Relaxed structures: InAs0.3125P0.6875/In0.625Ga0.375As on InP(001)

Each layer is strained to the substrate's lattice, and an alloy is one quasirandom cell.

A superlattice of the two layers (As33Ga7In41P15), relaxed in r2SCAN:
96
Lattice="8.3226 0 0 0 8.3226 0 0 0 35.9463" pbc="T T T"
In 8.296 0.013 0.742
In 4.188 0 0.775
In 0.011 4.148 0.844
In 4.153 4.16 0.835
P 6.247 0.013 2.25
As 2.075 0.012 2.29
P 2.088 4.148 2.315
P 6.238 4.15 2.292
In 6.244 6.259 3.718
In 2.124 2.115 3.834
In 6.206 2.065 3.762
In 2.081 6.206 3.789
P 4.187 2.073 5.311
As 8.304 2.073 5.31
As 4.185 6.252 5.309
As 8.301 6.251 5.311
In 4.167 0.041 6.845
In 4.213 4.122 6.809
In 8.271 4.161 6.849
In 0 0.002 6.883
P 2.091 0.007 8.327
P 6.236 0.006 8.331
As 2.089 4.158 8.329
P 6.233 4.157 8.339
In 2.078 2.039 9.845
In 6.247 2.081 9.799
In 6.241 6.243 9.791
In 2.083 6.287 9.837
P 4.178 2.079 11.268
P 8.307 2.071 11.286
P 4.178 6.246 11.27
P 8.307 6.254 11.288
In 4.213 0.002 12.719
In 4.166 4.163 12.724
In 8.319 4.156 12.742
In 8.27 0.007 12.769
As 2.106 0.013 14.241
P 2.091 4.153 14.187
P 6.232 4.154 14.201
P 6.215 0.012 14.267
In 2.144 2.147 15.74
In 6.182 2.11 15.717
In 2.104 6.181 15.7
In 6.217 6.219 15.679
As 8.321 2.089 17.204
As 8.319 6.233 17.208
P 4.166 2.185 17.284
As 4.164 6.145 17.292
In 0.012 0.002 18.746
In 4.15 0.048 18.703
Ga 4.162 4.114 18.676
In 0.001 4.158 18.765
As 2.212 4.148 20.174
As 6.112 4.148 20.152
As 2.093 0.006 20.304
As 6.23 0.005 20.264
In 2.127 2.12 21.822
In 6.2 2.115 21.773
In 2.139 6.197 21.801
In 6.189 6.201 21.753
As 8.3 2.187 23.302
As 8.3 6.131 23.278
As 4.191 2.076 23.426
As 4.191 6.243 23.421
Ga 8.277 4.165 24.73
In 8.278 8.314 24.738
Ga 4.195 4.161 24.752
Ga 4.205 8.321 24.77
As 2.072 4.163 26
As 2.182 8.32 26.111
As 6.236 4.162 26.173
As 6.137 8.32 26.285
In 2.115 2.119 27.6
Ga 6.202 2.118 27.601
In 2.115 6.203 27.603
Ga 6.201 6.203 27.602
As 8.221 2.079 28.979
As 8.221 6.243 28.98
As 4.259 2.19 29.108
As 4.259 6.132 29.107
In 8.274 -0.001 30.545
In 8.293 4.161 30.538
Ga 4.212 4.162 30.57
In 4.205 8.321 30.556
As 2.178 4.163 31.963
As 6.16 4.163 32.044
As 2.074 8.319 32.056
As 6.244 8.319 32.158
In 2.102 2.106 33.586
In 6.226 2.118 33.648
In 2.095 6.215 33.596
In 6.233 6.203 33.658
As 0.017 2.12 35.157
As 4.147 2.099 35.195
As 0.017 6.203 35.183
As 4.148 6.223 35.198
